Relaxed surfaces of La4Bi2Te (I4/mmm)

Miller indices refer to the conventional cell with roughly a = 4.7 Å, c = 44.8 Å. A slab's termination, or an adsorbate's site, needn't be the most stable one. Unless it was free, the lattice is the bulk crystal's, which may come from another functional.

A (112) slab (16 Bi, 32 La and 8 Te atoms, net moment 5.2 μB), relaxed in r2SCAN+rVV10:
56
Lattice="6.5669 0 0 0 22.6831 0 0 0 27.8744" pbc="T T F"
Bi 0 2.737 7.843
La 3.283 3.22 8.106
Te 3.283 6.349 8.322
La 0 6.15 8.642
Bi 0 9.439 8.713
La 3.283 9.538 8.974
La 1.56 22.543 8.961
La 5.007 22.543 8.961
Bi 3.283 12.826 9.175
La 0 12.664 9.404
Te 0 15.918 9.619
La 3.283 15.992 9.986
Bi 3.283 19.69 10.151
La 0 19.028 10.251
Bi 3.283 2.106 11.129
La 0 2.783 11.221
La 3.283 5.627 11.62
Te 0 5.892 11.752
Bi 3.283 8.94 12.099
La 0 9.074 12.083
La 1.592 21.969 12.313
La 4.975 21.969 12.313
La 3.283 12.225 12.519
Bi 0 12.335 12.567
Te 3.283 15.392 13.04
La 0 15.655 12.975
La 3.283 18.536 13.396
Bi 0 19.137 13.524
Bi 0 1.644 14.351
La 3.283 2.246 14.479
Te 3.283 5.39 14.834
La 0 5.127 14.899
Bi 0 8.446 15.307
La 3.283 8.557 15.355
La 1.592 21.496 15.561
La 4.975 21.496 15.561
La 0 11.708 15.791
Bi 3.283 11.841 15.775
Te 0 14.89 16.122
La 3.283 15.155 16.255
La 0 17.999 16.654
Bi 3.283 18.676 16.745
La 0 1.754 17.624
Bi 3.283 1.092 17.724
La 3.283 4.789 17.888
Te 0 4.864 18.256
La 0 8.118 18.47
Bi 3.283 7.956 18.699
La 3.283 11.244 18.901
La 1.56 20.922 18.913
La 5.007 20.922 18.913
Bi 0 11.343 19.162
La 0 14.632 19.232
Te 3.283 14.432 19.552
La 3.283 17.562 19.768
Bi 0 18.045 20.031

A (001) slab (4 Bi, 8 La and 2 Te atoms, net moment 0.6 μB), relaxed in r2SCAN+rVV10 with the first 6 atoms held:
14
Lattice="4.6435 0 0 0 4.6435 0 0 0 34.9922" pbc="T T F"
La 2.322 0 14.237
La 0 2.322 14.237
Bi 2.322 2.322 16.866
La 0 0 17.509
La 2.322 2.322 20.431
Te 0 0 20.653
Te 0 0 7.673
La 2.322 2.322 8.278
La 0 0 10.912
Bi 2.322 2.322 11.642
Bi 2.322 2.322 23.741
La 0 0 23.87
La 2.322 2.322 26.986
Bi 0 0 27.204

A (114) slab (16 Bi, 32 La and 8 Te atoms, net moment 6.6 μB), relaxed in r2SCAN+rVV10 with the first 20 atoms held:
56
Lattice="6.5669 0 0 3.2835 23.3851 0 0 0 28.9189" pbc="T T F"
La 3.283 5.023 11.973
Te 6.567 5.236 12.035
La 6.567 18.401 12.466
Bi 3.283 19.018 12.646
Bi 3.283 8.204 12.903
La 6.567 8.323 12.938
La 3.283 11.373 13.831
Bi 6.567 11.493 13.866
Bi 6.567 0.679 14.123
La 3.283 1.296 14.303
Te 3.283 14.46 14.734
La 6.567 14.674 14.796
La 4.925 21.08 14.96
La 8.209 21.08 14.96
La 6.567 4.101 15.124
Te 3.283 4.314 15.186
La 3.283 17.479 15.617
Bi 6.567 18.096 15.797
Bi 6.567 7.282 16.055
La 3.283 7.401 16.09
Bi 6.567 2.661 7.822
La 3.283 3.094 8.141
La 4.862 23.025 8.531
La 8.272 23.025 8.531
Te 3.283 6.168 8.788
La 6.567 5.94 9.022
La 3.283 19.402 9.412
Bi 6.567 20.154 9.45
Bi 6.567 9.161 9.631
La 3.283 9.227 9.896
Bi 3.283 12.43 10.58
La 6.567 12.247 10.783
Bi 3.283 1.562 10.98
La 6.567 2.222 11.175
Te 6.567 15.391 11.518
La 3.283 15.49 11.733
La 4.853 21.99 11.829
La 8.281 21.99 11.829
La 6.567 10.477 16.973
Bi 3.283 10.592 16.99
La 6.567 0.313 17.377
Bi 6.567 23.087 17.389
Te 6.567 13.617 17.838
La 3.283 13.811 17.967
La 3.283 3.285 18.108
La 4.865 20.083 18.206
La 8.269 20.083 18.206
Te 6.567 3.295 18.407
La 6.567 16.684 18.706
Bi 3.283 17.128 18.978
La 6.567 6.439 19.102
Bi 3.283 6.318 19.33
La 3.283 9.543 19.983
Bi 6.567 9.498 20.257
La 6.567 12.555 20.752
Te 3.283 12.661 21.061

A (110) slab (16 Bi, 32 La and 8 Te atoms, net moment 4.4 μB), relaxed in r2SCAN+rVV10 with the first 28 atoms held:
56
Lattice="6.5669 0 0 -3.2835 22.4442 0 0 0 27.1321" pbc="T T F"
Bi 3.283 2.629 11.103
La 0 3.272 11.103
La 3.283 6.194 11.103
Te 0 6.417 11.103
Bi 3.283 9.509 11.103
La 0 9.633 11.103
La 3.283 12.811 11.103
Bi 0 12.936 11.103
Te 3.283 16.027 11.103
La 0 16.25 11.103
La 3.283 19.172 11.103
Bi 0 19.815 11.103
La 1.642 0 12.745
La 4.925 0 12.745
Bi 0 2.629 14.387
La 3.283 3.272 14.387
La 0 6.194 14.387
Te 3.283 6.417 14.387
Bi 0 9.509 14.387
La 3.283 9.633 14.387
La 0 12.811 14.387
Bi 3.283 12.936 14.387
Te 0 16.027 14.387
La 3.283 16.25 14.387
La 0 19.172 14.387
Bi 3.283 19.815 14.387
La 1.642 0 16.029
La 4.925 0 16.029
Te 3.283 6.385 7.74
Bi 0 9.518 7.695
Bi 3.283 12.926 7.695
Te 0 16.059 7.74
Bi 0 2.764 7.782
Bi 3.283 19.68 7.782
La 3.283 3.24 7.929
La 3.283 9.644 7.932
La 0 12.8 7.932
La 0 19.204 7.929
La 0 6.245 8.009
La 3.283 16.199 8.009
La 1.623 0 9.302
La 4.944 0 9.302
La 3.283 6.271 17.478
La 0 16.173 17.478
La 0 3.256 17.585
La 0 9.65 17.559
La 3.283 12.794 17.559
La 3.283 19.188 17.585
Bi 3.283 2.628 17.762
Te 0 6.411 17.772
Bi 3.283 9.517 17.796
Bi 0 12.927 17.796
Te 3.283 16.033 17.772
Bi 0 19.816 17.762
La 1.496 0 19.284
La 5.071 0 19.284

A (114) slab (16 Bi, 32 La and 8 Te atoms, net moment 5.2 μB), relaxed in r2SCAN+rVV10 with the first 22 atoms held:
56
Lattice="6.5669 0 0 3.2835 23.3851 0 0 0 27.9882" pbc="T T F"
La 4.925 22.002 11.809
La 8.209 22.002 11.809
La 3.283 5.023 11.973
Te 6.567 5.236 12.035
La 6.567 18.401 12.466
Bi 3.283 19.018 12.646
Bi 3.283 8.204 12.903
La 6.567 8.323 12.938
La 3.283 11.373 13.831
Bi 6.567 11.493 13.866
Bi 6.567 0.679 14.123
La 3.283 1.296 14.303
Te 3.283 14.46 14.734
La 6.567 14.674 14.796
La 4.925 21.08 14.96
La 8.209 21.08 14.96
La 6.567 4.101 15.124
Te 3.283 4.314 15.186
La 3.283 17.479 15.617
Bi 6.567 18.096 15.797
Bi 6.567 7.282 16.055
La 3.283 7.401 16.09
Bi 6.567 2.649 7.817
La 3.283 3.079 8.125
Te 3.283 16.387 8.409
La 4.839 23.039 8.558
La 8.295 23.039 8.558
Te 3.283 6.145 8.785
La 6.567 16.823 8.865
La 6.567 5.921 9.019
La 3.283 19.387 9.402
Bi 6.567 20.091 9.366
Bi 6.567 9.132 9.624
La 3.283 9.209 9.893
Bi 3.283 12.377 10.604
La 6.567 12.198 10.77
Bi 3.283 1.593 10.983
La 6.567 2.222 11.178
Te 6.567 15.319 11.611
La 3.283 15.54 11.602
La 6.567 10.471 17.085
Bi 3.283 10.605 17.084
La 6.567 0.288 17.371
Bi 6.567 23.069 17.382
La 3.283 13.863 17.774
Te 6.567 13.617 17.966
La 3.283 3.2 18.075
La 4.888 20.08 18.202
La 8.246 20.08 18.202
Te 6.567 3.268 18.393
La 6.567 16.657 18.682
Bi 3.283 17.094 18.968
La 6.567 6.424 19.109
Bi 3.283 6.206 19.295
La 3.283 9.277 20.017
Bi 6.567 9.471 20.255

A (116) slab (16 Bi, 32 La and 8 Te atoms, net moment 2.5 μB), relaxed in r2SCAN+rVV10:
56
Lattice="6.5669 0 0 0 24.5106 0 0 0 28.701" pbc="T T F"
Te 3.283 5.785 7.906
La 0 5.848 8.224
Bi 0 8.821 9.078
Bi 3.283 1.158 9.398
La 3.283 8.741 9.356
La 1.686 22.647 9.726
La 4.881 22.647 9.726
La 0 1.546 9.776
La 3.283 18.948 10.094
Bi 0 19.716 10.289
Bi 3.283 11.875 10.354
La 0 11.714 10.593
La 3.283 4.287 10.845
Te 0 4.472 11.005
Te 0 14.726 11.675
La 3.283 14.789 11.883
Bi 3.283 7.355 12.218
La 0 7.472 12.229
Bi 0 24.205 12.447
La 3.283 0.34 12.678
La 0 17.597 12.946
La 1.749 21.179 12.921
La 4.818 21.179 12.921
Bi 3.283 18.106 13.243
La 3.283 10.433 13.436
Bi 0 10.523 13.528
La 0 2.999 13.872
Te 3.283 3.22 13.958
Te 3.283 13.374 14.743
La 0 13.595 14.829
Bi 0 6.07 15.173
La 3.283 6.16 15.265
Bi 3.283 22.998 15.458
La 1.749 19.925 15.78
La 4.818 19.925 15.78
La 0 23.507 15.755
La 3.283 16.253 16.023
Bi 0 16.899 16.254
La 0 9.121 16.472
Bi 3.283 9.239 16.483
La 3.283 1.804 16.818
Te 0 1.867 17.027
Te 0 12.122 17.696
La 3.283 12.306 17.856
La 0 4.879 18.108
Bi 3.283 4.718 18.347
Bi 0 21.388 18.412
La 3.283 22.156 18.607
La 0 15.048 18.925
La 1.686 18.457 18.975
La 4.881 18.457 18.975
La 3.283 7.852 19.345
Bi 3.283 15.436 19.303
Bi 0 7.773 19.623
La 0 10.745 20.477
Te 3.283 10.809 20.795

A (114) slab (16 Bi, 32 La and 8 Te atoms, net moment 5.3 μB), relaxed in r2SCAN+rVV10:
56
Lattice="6.5669 0 0 3.2835 23.3851 0 0 0 27.353" pbc="T T F"
Bi 3.283 12.596 7.693
La 6.567 12.602 7.96
Bi 3.283 1.722 8.143
La 6.567 2.142 8.469
Te 6.567 15.604 8.626
La 4.999 22.133 8.852
La 8.134 22.133 8.852
La 3.283 15.58 8.988
Te 6.567 5.19 9.147
La 3.283 4.944 9.448
La 6.567 18.554 9.666
Bi 3.283 19.169 9.657
Bi 3.283 8.152 9.97
La 6.567 8.192 10.263
La 3.283 11.345 10.798
Bi 6.567 11.446 10.912
Bi 6.567 0.652 11.329
La 3.283 1.306 11.513
Te 3.283 14.442 11.883
La 6.567 14.732 11.86
La 4.977 21.091 12.124
La 8.157 21.091 12.124
La 6.567 4.055 12.315
Te 3.283 4.299 12.497
La 3.283 17.526 12.688
Bi 6.567 18.099 12.899
Bi 6.567 7.248 13.31
La 3.283 7.394 13.263
Bi 3.283 10.604 14.043
La 6.567 10.458 14.09
Bi 6.567 23.139 14.454
La 6.567 0.327 14.665
Te 6.567 13.554 14.856
La 3.283 13.798 15.038
La 4.977 20.147 15.229
La 8.157 20.147 15.229
La 3.283 3.12 15.493
Te 6.567 3.41 15.47
La 6.567 16.547 15.84
Bi 3.283 17.201 16.024
Bi 3.283 6.407 16.441
La 6.567 6.508 16.555
La 3.283 9.661 17.09
Bi 6.567 9.701 17.383
Bi 3.283 22.069 17.696
La 6.567 22.684 17.687
La 6.567 12.909 17.905
Te 3.283 12.663 18.206
La 6.567 2.272 18.365
La 4.999 19.105 18.501
La 8.134 19.105 18.501
Te 3.283 2.249 18.727
La 3.283 15.711 18.884
Bi 6.567 16.131 19.21
La 3.283 5.251 19.393
Bi 6.567 5.256 19.66

A (110) slab (16 Bi, 32 La and 8 Te atoms, net moment 0.8 μB), relaxed in r2SCAN+rVV10:
56
Lattice="6.5669 0 0 -3.2835 22.4442 0 0 0 28.7738" pbc="T T F"
La 5.048 0 8.156
Te 3.286 6.424 9.344
Bi 0.002 9.512 9.346
Bi 3.286 12.932 9.346
Te 0.002 16.02 9.344
Bi -0.026 2.736 9.373
Bi 3.257 19.708 9.373
La 3.263 3.29 9.625
La 3.286 9.652 9.588
La 0.002 12.792 9.588
La -0.02 19.154 9.625
La -0.005 6.254 9.726
La 3.278 16.19 9.726
La 1.889 0 10.445
La 5.136 0 11.325
La -0.035 3.256 12.726
La 3.266 6.143 12.716
La -0.005 9.628 12.735
La 3.279 12.816 12.735
La -0.017 16.301 12.716
La 3.249 19.188 12.726
Bi 3.248 2.574 12.757
Te -0.019 6.417 12.843
Bi 3.279 9.503 12.765
Bi -0.005 12.941 12.765
Te 3.264 16.027 12.843
Bi -0.036 19.87 12.757
La 1.385 0 14.107
La 4.668 0 14.667
Te 3.264 6.417 15.931
Te -0.019 16.027 15.931
Bi -0.036 2.574 16.017
La 3.249 3.256 16.047
Bi -0.005 9.503 16.009
La 3.279 9.628 16.038
La -0.005 12.816 16.038
Bi 3.279 12.941 16.009
La -0.035 19.188 16.047
Bi 3.248 19.87 16.017
La -0.017 6.143 16.058
La 3.266 16.301 16.058
La 1.853 0 17.449
La 5.172 0 18.329
La 3.278 6.254 19.048
La -0.005 16.19 19.048
La -0.02 3.29 19.149
La 3.263 19.154 19.149
La 0.002 9.652 19.186
La 3.286 12.792 19.186
Bi 3.257 2.736 19.401
Te 0.002 6.424 19.43
Bi 3.286 9.512 19.427
Bi 0.002 12.932 19.427
Te 3.286 16.02 19.43
Bi -0.026 19.708 19.401
La 1.764 0 20.618

A (118) slab (16 Bi, 32 La and 8 Te atoms, net moment 7.9 μB), relaxed in r2SCAN+rVV10 with the first 22 atoms held:
56
Lattice="6.5669 0 0 3.2835 26.0046 0 0 0 29.2203" pbc="T T F"
Bi 3.283 6.548 12.328
La 6.567 6.656 12.391
Te 6.567 13.833 12.786
La 3.283 14.025 12.899
La 6.567 2.03 13.488
Te 3.283 2.222 13.6
La 3.283 9.399 13.996
Bi 6.567 9.506 14.059
La 6.567 16.547 14.375
Bi 6.567 23.299 14.521
La 4.925 20.2 14.61
La 8.209 20.2 14.61
Bi 3.283 17.102 14.699
La 3.283 23.854 14.846
Bi 6.567 4.89 15.162
La 3.283 4.998 15.225
Te 3.283 12.175 15.62
La 6.567 12.367 15.733
La 3.283 0.371 16.322
Te 6.567 0.563 16.434
La 6.567 7.74 16.83
Bi 3.283 7.848 16.893
Te 3.283 5.503 7.885
La 6.567 5.516 8.207
Bi 3.283 0.705 8.848
La 6.567 20.063 8.848
La 4.983 23.655 8.861
La 8.151 23.655 8.861
Bi 3.283 20.606 9.005
La 6.567 1.053 9.216
Bi 6.567 8.361 9.419
La 3.283 8.279 9.681
La 3.283 3.664 10.62
Te 6.567 3.812 10.799
Bi 3.283 11.245 11.088
La 6.567 11.034 11.283
La 3.283 18.229 11.525
Bi 3.283 24.96 11.688
La 4.961 21.864 11.772
La 8.173 21.864 11.772
Bi 6.567 18.811 11.856
La 6.567 25.524 12.02
La 3.283 14.99 17.138
Bi 3.283 21.452 17.378
Bi 6.567 15.351 17.53
La 4.982 18.423 17.539
La 8.152 18.423 17.539
La 6.567 22.167 17.568
La 6.567 3.36 17.925
Bi 3.283 3.154 18.129
La 3.283 10.551 18.444
Te 6.567 10.709 18.513
La 3.283 6.101 19.554
Bi 6.567 6.018 19.822
La 6.567 8.873 20.977
Te 3.283 8.968 21.295

A (213) slab (20 Bi, 40 La and 10 Te atoms, net moment 4.6 μB), relaxed in r2SCAN+rVV10 with the first 28 atoms held:
70
Lattice="10.3832 0 0 -1.0383 22.6593 0 0 0 26.7686" pbc="T T F"
Te 8.307 16.732 11.426
La 7.268 0.571 11.572
Te 5.192 7.069 11.719
La 8.307 13.546 11.868
Bi 1.038 20.626 11.934
La 5.192 3.955 12.151
Bi 8.307 10.275 12.322
La 1.038 17.095 12.424
La 0 0.714 12.601
La 8.307 6.992 12.778
Bi 1.038 13.812 12.88
La 4.153 20.132 13.051
Bi 8.307 3.461 13.268
La 1.038 10.541 13.334
Te 4.153 17.017 13.483
La 3.115 0.856 13.629
Te 1.038 7.355 13.776
La 4.153 13.831 13.925
Bi 7.268 20.912 13.991
La 1.038 4.24 14.208
Bi 4.153 10.56 14.379
La 7.268 17.38 14.481
La 6.23 0.999 14.658
La 4.153 7.277 14.835
Bi 7.268 14.097 14.937
La 0 20.418 15.108
Bi 4.153 3.746 15.325
La 7.268 10.826 15.39
Bi 9.368 19.89 7.848
La 7.036 22.318 8.112
La 9.567 16.462 8.598
Bi 9.426 13.233 8.691
Bi 6.403 2.443 9.052
La 1.993 19.58 9.055
Te 2.215 16.447 9.306
La 0.915 0.195 9.357
La 9.538 10.055 9.409
Te 9.463 6.809 9.648
La 2.082 13.275 9.933
Bi 5.127 20.292 9.869
La 9.243 3.66 10.095
Bi 2.18 9.977 10.171
La 4.08 0.462 10.303
La 5.147 16.78 10.578
Bi 5.209 13.503 10.753
La 2.058 6.77 10.915
La 8.272 19.846 10.999
Bi 2.031 3.135 11.117
La 5.144 10.291 11.406
Te -0.035 17.322 15.634
Te 7.285 7.638 15.721
La 0.042 14.093 15.853
La 9.164 1.186 15.955
Bi 3.079 21.222 16.161
La 7.286 4.535 16.35
La 3.127 17.607 16.325
Bi -0.031 10.87 16.508
La 0.035 7.573 16.715
La 2.038 1.355 16.809
La 6.188 20.64 17.017
Bi 3 14.398 17.09
La 3.087 11.102 17.317
Bi 0.04 4.141 17.42
Te 6.122 17.578 17.638
La 5.307 1.513 17.654
La 6.024 14.371 17.832
Te 2.981 7.925 17.966
La 3.156 4.773 18.15
La 6.039 8.097 18.518
Bi 6.142 11.223 18.549

A (213) slab (20 Bi, 40 La and 10 Te atoms, net moment 6.3 μB), relaxed in r2SCAN+rVV10 with the first 29 atoms held:
70
Lattice="10.3832 0 0 -1.0383 22.6593 0 0 0 27.082" pbc="T T F"
La 6.23 0.999 11.484
La 4.153 7.277 11.661
Bi 7.268 14.097 11.763
La 0 20.418 11.934
Bi 4.153 3.746 12.151
La 7.268 10.826 12.217
Te 0 17.303 12.366
La 9.345 1.142 12.513
Te 7.268 7.64 12.659
La 0 14.117 12.808
Bi 3.115 21.197 12.874
La 7.268 4.526 13.091
Bi 0 10.846 13.262
La 3.115 17.666 13.364
La 2.077 1.285 13.541
La 0 7.563 13.718
Bi 3.115 14.383 13.82
La 6.23 20.703 13.991
Bi 0 4.031 14.208
La 3.115 11.112 14.274
Te 6.23 17.588 14.423
La 5.192 1.427 14.569
Te 3.115 7.926 14.716
La 6.23 14.402 14.865
Bi 9.345 21.483 14.931
La 3.115 4.811 15.148
Bi 6.23 11.131 15.319
La 9.345 17.951 15.421
La 8.307 1.57 15.598
La 8.476 19.73 8.133
Te 8.396 16.617 8.213
Bi 1.057 20.594 8.741
La 8.498 13.451 8.908
Bi 8.384 10.196 9.08
La 10.115 0.628 9.268
La 1.013 17.087 9.466
Bi 1.135 13.768 9.619
La 8.537 7.065 9.876
La 4.075 20.154 9.981
Bi 8.363 3.455 10.085
Te 4.171 17.018 10.228
La 1.042 10.521 10.283
La 3.144 0.822 10.405
Te 1.178 7.288 10.526
Bi 7.222 20.885 10.832
La 4.102 13.827 10.88
La 1.006 4.169 11.131
Bi 4.174 10.536 11.115
La 7.265 17.38 11.306
La 6.235 7.862 15.766
Bi 9.323 14.697 15.969
La 2.101 21.048 15.955
Bi 6.242 4.32 16.242
La 9.395 11.409 16.201
Te 1.937 17.933 16.56
La 2.074 14.7 16.798
La 0.893 1.727 16.89
Te 9.316 8.227 16.851
Bi 5.136 21.833 17.074
La 9.407 5.078 17.182
La 4.959 18.108 17.215
Bi 1.978 11.458 17.468
La 2.102 8.146 17.618
La 4.185 1.895 17.811
Bi 5.116 15.002 18.01
La 5.001 11.741 18.176
Bi 2.096 4.707 18.354
La 7.39 2.11 18.522
Te 5.112 8.56 18.849
La 5.147 5.422 19.041

A (116) slab (16 Bi, 32 La and 8 Te atoms, net moment 7 μB), relaxed in r2SCAN+rVV10:
56
Lattice="6.5669 0 0 0 24.5106 0 0 0 26.8108" pbc="T T F"
Te 0 14.844 7.725
Bi 3.283 7.472 8.122
La 3.283 15.208 8.269
La 0 7.637 8.387
Bi 0 24.409 8.491
La 1.564 21.38 8.814
La 5.003 21.38 8.814
La 3.283 0.261 8.872
La 0 17.665 9.154
Bi 3.283 18.384 9.23
Bi 0 10.577 9.474
La 3.283 10.333 9.652
Te 3.283 3.163 9.959
La 0 2.872 10.179
Te 3.283 13.352 10.794
La 0 13.608 10.782
Bi 0 6.028 11.178
La 3.283 6.173 11.169
Bi 3.283 22.93 11.523
La 0 23.555 11.774
La 1.58 19.899 11.941
La 4.987 19.899 11.941
La 3.283 16.311 12.004
Bi 0 16.837 12.313
La 0 9.095 12.527
Bi 3.283 9.169 12.635
La 3.283 1.679 12.943
Te 0 1.878 13.152
Te 0 12.077 13.659
La 3.283 12.276 13.868
Bi 3.283 4.785 14.176
La 0 4.859 14.283
Bi 0 21.628 14.498
La 3.283 22.153 14.806
La 1.58 18.565 14.87
La 4.987 18.565 14.87
La 0 14.91 15.037
Bi 3.283 15.534 15.288
La 3.283 7.781 15.642
Bi 0 7.926 15.633
La 0 0.346 16.029
Te 3.283 0.602 16.017
La 0 11.082 16.632
Te 3.283 10.791 16.852
La 3.283 3.621 17.159
Bi 0 3.378 17.337
Bi 3.283 20.08 17.581
La 0 20.8 17.657
La 3.283 13.693 17.939
La 1.564 17.085 17.997
La 5.003 17.085 17.997
Bi 0 14.056 18.319
La 0 6.317 18.423
La 3.283 23.257 18.542
Bi 3.283 6.482 18.688
Te 0 23.62 19.086

A (211) slab (20 Bi, 40 La and 10 Te atoms, net moment 7 μB), relaxed in r2SCAN+rVV10 with the first 26 atoms held:
70
Lattice="10.3832 0 0 3.115 22.4682 0 0 0 25.8609" pbc="T T F"
Bi 9.345 19.938 11.053
La 9.345 16.376 11.218
Bi 9.345 13.066 11.371
La 9.345 9.767 11.524
Te 9.345 6.554 11.672
La 9.345 3.412 11.818
La 4.153 0.144 11.969
La 12.46 19.344 12.12
Te 12.46 16.202 12.265
La 2.077 12.989 12.414
Bi 2.077 9.69 12.567
La 2.077 6.38 12.72
Bi 2.077 2.818 12.885
La 7.268 0.192 13.006
Bi 5.192 20.034 13.128
La 5.192 16.472 13.292
Bi 5.192 13.162 13.445
La 5.192 9.863 13.598
Te 5.192 6.65 13.747
La 5.192 3.508 13.892
La 10.383 0.24 14.043
La 8.307 19.44 14.194
Te 8.307 16.298 14.34
La 8.307 13.085 14.488
Bi 8.307 9.786 14.641
La 8.307 6.476 14.794
La 1.507 0.052 7.6
Te 10.466 15.982 8.084
La 10.394 19.122 8.147
Bi 10.464 9.489 8.342
La 10.576 12.744 8.468
Bi 10.427 2.78 8.68
La 10.631 6.307 8.85
Bi 3.075 19.785 8.89
La 8.057 22.362 9.07
Bi 3.216 12.957 9.194
La 3.089 16.261 9.363
La 8.299 0.179 9.524
Te 3.271 6.43 9.537
La 3.122 9.67 9.571
La 3.091 3.263 9.841
Te 6.261 16.131 10.101
La 6.153 19.303 10.075
Bi 6.248 9.615 10.423
La 6.181 12.906 10.468
Bi 6.226 2.692 10.764
La 6.194 6.363 10.838
La 0.983 0.103 10.867
Bi 8.305 2.888 14.943
La 11.456 16.49 15.168
Bi 11.406 20.191 15.271
La 2.944 0.257 15.528
La 11.47 9.97 15.543
Bi 11.404 13.246 15.588
La 1.085 3.627 15.911
Te 1.007 6.764 15.909
La 4.147 19.48 16.104
La 4.15 13.154 16.444
La 6.131 0.199 16.5
Te 3.991 16.363 16.486
La 4.186 6.581 16.657
Bi 4.055 9.883 16.817
La 9.484 0.551 17.059
Bi 4.163 3.108 17.091
La 7.018 16.563 17.171
Bi 7.145 20.007 17.267
La 7.08 10.106 17.546
Bi 7.19 13.358 17.664
La 7.235 3.726 17.847
Te 7.192 6.87 17.926

A (211) slab (20 Bi, 40 La and 10 Te atoms, net moment 7.5 μB), relaxed in r2SCAN+rVV10 with the first 26 atoms held:
70
Lattice="10.3832 0 0 3.115 22.4682 0 0 0 25.8906" pbc="T T F"
La 6.23 19.248 11.083
Te 6.23 16.106 11.228
La 6.23 12.893 11.377
Bi 6.23 9.594 11.529
La 6.23 6.284 11.683
Bi 6.23 2.722 11.847
La 1.038 0.096 11.969
Bi 9.345 19.938 12.09
La 9.345 16.376 12.255
Bi 9.345 13.066 12.408
La 9.345 9.767 12.561
Te 9.345 6.554 12.71
La 9.345 3.412 12.855
La 4.153 0.144 13.006
La 12.46 19.344 13.157
Te 12.46 16.202 13.303
La 2.077 12.989 13.451
Bi 2.077 9.69 13.604
La 2.077 6.38 13.757
Bi 2.077 2.818 13.922
La 7.268 0.192 14.043
Bi 5.192 20.034 14.165
La 5.192 16.472 14.33
Bi 5.192 13.162 14.483
La 5.192 9.863 14.635
Te 5.192 6.65 14.784
Bi 7.364 19.591 7.94
La 11.92 22.436 8.026
Bi 7.354 12.89 8.19
La 7.528 16.119 8.393
Te 7.371 6.429 8.526
La 5.155 22.087 8.519
La 7.463 9.664 8.607
La 7.315 3.3 8.853
Te 10.556 15.962 9.081
La 10.335 19.104 9.187
Bi 10.488 9.475 9.36
La 10.394 12.773 9.426
La 8.438 22.442 9.538
Bi 10.418 2.555 9.623
La 10.36 6.216 9.818
Bi 3.101 19.829 9.945
Bi 3.136 12.916 10.271
La 3.082 16.194 10.386
Te 3.143 6.382 10.549
La 3.071 9.641 10.618
La 3.098 3.216 10.799
La 8.427 0.032 10.935
La 5.209 3.501 14.913
La 10.362 0.24 15.214
La 8.35 19.508 15.208
La 8.356 13.09 15.397
Te 8.275 16.345 15.461
La 8.353 6.535 15.628
Bi 8.29 9.82 15.751
Bi 8.366 3.002 15.988
La 3.196 0.275 16.075
La 11.446 16.538 16.188
Bi 11.378 20.153 16.355
La 11.415 9.932 16.589
Bi 11.323 13.253 16.655
La 1.134 3.526 16.915
Te 11.284 6.693 16.92
La 4.065 19.491 17.12
La 6.562 0.714 17.443
La 3.96 13.094 17.404
Te 4.067 16.364 17.485
La 3.926 6.619 17.619
Bi 4.071 9.849 17.827
Bi 4.154 3.015 18.01

A (118) slab (16 Bi, 32 La and 8 Te atoms, net moment 3.1 μB), relaxed in r2SCAN+rVV10 with the first 36 atoms held:
56
Lattice="6.5669 0 0 3.2835 26.0046 0 0 0 31.0818" pbc="T T F"
La 3.283 14.889 12.242
Bi 3.283 21.64 12.389
La 4.925 18.542 12.478
La 8.209 18.542 12.478
Bi 6.567 15.444 12.567
La 6.567 22.195 12.713
Bi 3.283 3.232 13.029
La 6.567 3.339 13.092
Te 6.567 10.516 13.488
La 3.283 10.708 13.6
La 3.283 24.717 14.189
Te 6.567 24.909 14.302
La 3.283 6.082 14.697
Bi 6.567 6.189 14.76
La 6.567 13.231 15.076
Bi 6.567 19.982 15.223
La 4.925 16.884 15.312
La 8.209 16.884 15.312
Bi 3.283 13.785 15.401
La 3.283 20.537 15.547
Bi 6.567 1.573 15.863
La 3.283 1.681 15.926
Te 3.283 8.858 16.322
La 6.567 9.05 16.434
La 6.567 23.059 17.023
Te 3.283 23.251 17.136
La 6.567 4.424 17.531
Bi 3.283 4.531 17.594
La 3.283 11.572 17.91
La 4.925 15.225 18.146
La 8.209 15.225 18.146
Bi 3.283 18.324 18.056
Bi 6.567 12.127 18.235
La 6.567 18.878 18.381
Bi 6.567 25.92 18.697
La 6.567 0.023 18.76
Te 6.567 13.784 7.911
La 3.283 14.124 8.475
La 6.567 16.545 9.499
Bi 3.283 17.26 9.634
La 5.001 20.323 9.57
La 8.133 20.323 9.57
Bi 6.567 23.413 9.562
La 3.283 23.777 9.989
Te 3.283 11.956 10.685
La 6.567 12.557 10.939
Te 6.567 0.6 11.357
La 3.283 0.295 11.547
La 3.283 21.545 19.707
Te 6.567 21.528 20.048
La 3.283 2.702 20.337
Bi 6.567 2.959 20.436
La 6.567 24.413 21.507
Bi 3.283 24.17 21.614
La 6.567 1.055 22.973
Bi 3.283 1.15 23.235

A (1 1 10) slab (16 Bi, 32 La and 8 Te atoms, net moment 5.7 μB), relaxed in r2SCAN+rVV10 with the first 29 atoms held:
56
Lattice="6.5669 0 0 0 27.8077 0 0 0 29.8155" pbc="T T F"
Bi 0 4.625 12.088
Bi 0 27.728 12.715
La 3.283 0.021 12.789
La 0 11.597 13.12
La 3.283 23.115 13.409
Bi 3.283 12.116 13.5
Te 0 23.294 13.54
La 1.642 15.207 13.727
La 4.925 15.207 13.727
Te 3.283 7.121 13.914
La 0 7.3 14.045
Bi 0 18.299 13.954
La 3.283 18.817 14.334
La 0 2.586 14.665
Bi 3.283 2.686 14.739
Bi 3.283 25.79 15.365
La 0 25.89 15.439
La 3.283 9.659 15.77
Bi 0 10.178 16.15
La 0 21.176 16.059
Te 3.283 21.356 16.19
La 1.642 13.269 16.377
La 4.925 13.269 16.377
Te 0 5.182 16.564
Bi 3.283 16.36 16.604
La 3.283 5.362 16.695
La 0 16.879 16.984
La 3.283 0.647 17.315
Bi 0 0.748 17.389
La 0 15.682 7.978
Bi 3.283 16.203 8.179
Te 0 27.134 8.182
La 1.62 19.24 8.374
La 4.947 19.24 8.374
La 3.283 27.133 8.517
Bi 0 22.278 8.663
La 3.283 22.594 9.049
Bi 3.283 2.037 10
La 0 1.893 10.253
La 3.283 13.716 10.482
La 0 25.04 10.729
Bi 0 14.102 10.846
Te 3.283 25.164 10.917
La 1.595 17.185 11.048
La 4.972 17.185 11.048
Bi 3.283 20.255 11.306
La 0 20.765 11.698
La 3.283 4.48 12.146
La 3.283 23.994 17.959
Bi 0 23.764 18.141
La 0 3.27 19.194
Te 3.283 3.504 19.307
La 0 26.553 19.862
Bi 3.283 26.44 20.121
La 3.283 1.367 21.54
Te 0 1.427 21.878
